Relaxed surfaces of Mn2Ni5O8 (Immm)

Miller indices refer to the conventional cell with roughly a = 6.0 Å, b = 5.9 Å, c = 8.4 Å. A slab's termination, or an adsorbate's site, needn't be the most stable one. Unless it was free, the lattice is the bulk crystal's, which may come from another functional.

A (110) slab (6 Mn, 15 Ni and 24 O atoms, net moment 2 μB), relaxed in r2SCAN with the first 15 atoms held:
45
Lattice="5.9015 0 0 -0.0103 5.9162 0 0 0 24.9473" pbc="T T F"
O 3.03 2.897 11.321
Ni 1.579 1.395 11.508
Mn 4.53 1.395 11.508
O 0.118 2.892 11.509
Ni 1.574 4.353 11.508
Ni 4.525 4.353 11.508
O 3.03 5.814 11.507
O 0.118 5.809 11.695
O 1.487 1.242 13.6
O 4.699 1.235 13.626
Ni 0.137 2.846 13.599
O 1.476 4.457 13.571
O 4.688 4.45 13.597
Mn 0.132 5.804 13.599
Ni 3.082 5.804 13.599
O -0.001 5.906 7.083
Mn 1.452 4.461 7.308
Ni 1.453 1.374 7.427
Ni 4.515 1.4 7.376
O 0.037 2.905 7.389
Ni 4.536 4.471 7.428
O 2.999 5.887 7.391
O 3.001 2.901 7.486
O 1.677 1.546 9.433
O 4.365 1.554 9.4
Ni 0.073 2.904 9.423
Mn 3.013 2.904 9.398
O 1.676 4.251 9.447
O 4.365 4.252 9.439
Ni 3.011 5.853 9.426
O 0.219 5.722 15.496
O 0.078 2.807 15.635
O 2.993 2.964 15.574
Mn 1.636 4.294 15.639
O 3.118 5.866 15.635
Ni 1.619 1.394 15.68
Ni 4.536 1.394 15.679
Ni 4.531 4.318 15.666
O 1.69 4.225 17.544
O 1.737 1.522 17.68
O 4.409 1.527 17.702
Ni 0.101 2.843 17.7
Mn 3.071 2.857 17.742
O 4.404 4.21 17.683
Ni 3.108 5.841 17.695

A (011) slab (12 Mn, 30 Ni and 48 O atoms), relaxed in r2SCAN:
90
Lattice="5.9771 0 0 0 10.2117 0 0 0 28.6293" pbc="T T F"
Ni 1.526 4.472 7.415
Ni 2.889 6.643 7.372
Ni 1.463 9.54 7.495
O 1.633 7.753 8.333
O 0.051 0.036 8.42
O 2.979 5.114 8.44
O 4.306 7.624 8.448
O 1.479 2.679 8.513
O 0.06 4.994 8.537
O 2.961 10.099 8.506
O 4.486 2.621 8.608
Ni 4.497 0.826 9.449
Mn 5.917 8.496 9.44
Mn 5.968 3.356 9.481
Ni 4.509 5.92 9.521
Mn 3.02 8.495 9.508
Ni 1.484 0.861 9.579
Mn 3.03 3.371 9.556
Ni 1.496 5.928 9.641
O 1.448 4.095 10.623
O 4.589 4.129 10.611
O 2.975 6.929 10.632
O 1.63 9.225 10.622
O 4.329 9.258 10.622
O 0.008 1.83 10.651
O 5.969 6.77 10.747
O 3 1.648 10.779
Ni 1.5 2.497 11.934
Ni 4.496 2.484 11.928
Ni 0.004 5.06 11.932
Ni 1.487 7.636 11.915
Ni 4.477 7.616 11.918
Ni 2.985 10.158 11.912
O 0.003 3.376 13.104
O 2.99 8.476 13.104
O 1.644 0.854 13.223
O 4.332 0.85 13.223
O 2.995 3.194 13.24
O 1.341 5.96 13.198
O 4.636 5.956 13.196
O 5.97 8.309 13.224
Mn 0 1.635 14.328
Mn 2.989 1.626 14.319
Ni 1.498 4.185 14.315
Ni 4.486 4.183 14.315
Mn 0.001 6.742 14.31
Mn 2.988 6.733 14.301
Ni 1.492 9.29 14.314
Ni 4.481 9.29 14.316
O 2.981 0.059 15.405
O 1.647 2.412 15.433
O 4.33 2.408 15.431
O 0.007 5.174 15.39
O 1.344 7.518 15.406
O 4.632 7.514 15.406
O 2.992 4.992 15.525
O 0.001 10.104 15.525
Ni 4.475 0.732 16.715
Ni 1.488 0.752 16.711
Ni 2.992 3.308 16.698
Ni 1.508 5.884 16.702
Ni 4.488 5.871 16.696
Ni 5.973 8.422 16.718
O 2.98 1.598 17.882
O 0.011 6.72 17.851
O 5.963 1.439 17.997
O 1.601 4.239 18.019
O 4.437 4.273 18.006
O 2.996 6.538 17.978
O 1.341 9.322 18.008
O 4.619 9.354 18.007
Ni 4.484 2.44 18.988
Ni 1.52 2.448 19.108
Mn 0.041 4.997 19.074
Mn 2.98 5.013 19.148
Ni 4.472 7.507 19.05
Mn 0.032 10.085 19.122
Ni 1.508 7.542 19.181
Mn 2.928 10.084 19.19
O 1.497 5.747 20.021
O 3.049 3.374 20.092
O 4.467 5.689 20.117
O 5.95 8.481 20.124
O 1.318 0.744 20.181
O 5.968 3.254 20.189
O 3.039 8.332 20.209
O 4.621 0.615 20.296
Ni 4.451 9.039 21.135
Ni 4.515 3.896 21.214
Ni 5.877 1.725 21.258

A (001) slab (6 Mn, 15 Ni and 24 O atoms, net moment 2 μB), relaxed in r2SCAN with the first 15 atoms held:
45
Lattice="5.8502 0 0 0 5.9771 0 0 0 24.8962" pbc="T T F"
Mn 2.91 0 11.316
O 1.559 1.648 11.317
O 4.261 1.648 11.315
Mn 2.91 2.989 11.316
Ni 5.835 2.989 11.316
O 1.559 4.329 11.317
O 4.261 4.329 11.315
O 2.901 2.989 13.224
O 2.902 0 13.427
Ni 1.44 1.494 13.403
Ni 4.365 1.494 13.403
O 5.829 2.989 13.378
Ni 1.44 4.483 13.403
Ni 4.365 4.483 13.403
O 5.83 0 13.582
Mn 5.837 0 7.143
Mn 0.003 2.989 7.118
Ni 2.922 0 7.162
O 1.288 1.417 7.166
O 4.544 1.406 7.164
O 1.288 4.56 7.166
O 4.544 4.572 7.164
O 2.913 0 9.186
O 5.846 0 9.239
Ni 1.422 1.479 9.226
Ni 4.403 1.485 9.22
Ni 1.422 4.498 9.226
Ni 4.403 4.492 9.22
O 5.834 2.989 9.261
O 2.92 2.989 9.428
Ni 2.895 0 15.488
Mn 5.818 0 15.501
O 1.321 1.342 15.475
O 4.474 1.342 15.479
Mn 5.832 2.989 15.484
O 1.321 4.635 15.475
O 4.474 4.635 15.479
O 5.809 0 17.413
O 2.887 0 17.545
Ni 1.483 1.544 17.499
Ni 4.271 1.545 17.494
O 5.807 2.989 17.541
Ni 1.483 4.433 17.499
Ni 4.271 4.432 17.494
O 2.878 2.989 17.761

A (013) slab (10 Mn, 25 Ni and 40 O atoms, net moment 1.5 μB), relaxed in r2SCAN with the first 33 atoms held:
75
Lattice="5.9771 0 0 -2.9886 9.731 0 0 0 28.0128" pbc="T T F"
Ni 2.989 3.48 11.483
Ni -1.494 8.346 11.483
Ni 1.494 8.346 11.483
O 2.989 0.011 11.948
O 2.989 9.656 12.132
O 1.648 4.902 12.159
O 4.329 4.902 12.159
Ni 1.494 1.257 12.738
Ni 4.483 1.257 12.738
Mn 0 6.123 12.738
Mn 2.989 6.123 12.738
O 2.989 2.59 13.344
O -1.648 7.344 13.317
O 1.648 7.344 13.317
O 0 2.503 13.528
Ni 1.494 3.899 13.993
Ni 4.483 3.899 13.993
Ni 2.989 8.765 13.993
O 2.989 5.295 14.458
O 0 5.209 14.642
O 1.341 0.455 14.669
O 4.637 0.455 14.669
Mn 0 1.676 15.248
Mn 2.989 1.676 15.248
Ni -1.494 6.542 15.248
Ni 1.494 6.542 15.248
O 1.341 2.897 15.826
O 4.637 2.897 15.826
O 2.989 7.874 15.853
O 0 7.788 16.037
Ni 0 4.318 16.502
Ni -1.494 9.184 16.502
Ni 1.494 9.184 16.502
O 1.545 4.27 7.318
O 4.432 4.27 7.318
Mn 0 5.285 7.762
Mn 2.989 5.449 7.758
O -1.392 6.509 8.361
O 1.392 6.509 8.361
O 2.989 1.842 8.614
Ni 1.573 3.149 8.965
Ni 4.404 3.149 8.965
Ni 0 7.944 8.984
O 0 4.37 9.577
O 2.989 4.416 9.728
O -1.358 9.332 9.698
O 1.358 9.332 9.698
Mn 2.989 0.846 10.131
Mn 0 0.741 10.166
Ni -1.469 5.693 10.233
Ni 1.469 5.693 10.233
O 1.57 2.002 10.798
O 4.407 2.002 10.798
O 0 7.035 10.841
O 2.989 6.954 11.052
O 0 0.871 17
O -1.362 5.729 17.148
O 1.362 5.729 17.148
O 2.989 0.767 17.338
Ni 1.526 2.188 17.737
Ni 4.451 2.188 17.737
Mn 0 6.906 17.731
Mn 2.989 6.945 17.753
O 0 3.405 18.348
O -1.367 8.155 18.283
O 1.367 8.155 18.283
O 2.989 3.315 18.585
Ni 1.543 4.661 18.895
Ni 4.434 4.661 18.895
Ni 0 9.433 19.071
O 0 5.945 19.389
O 2.989 6.077 19.667
Ni -1.467 7.293 20.155
Ni 1.467 7.293 20.155
O 0 8.412 20.655
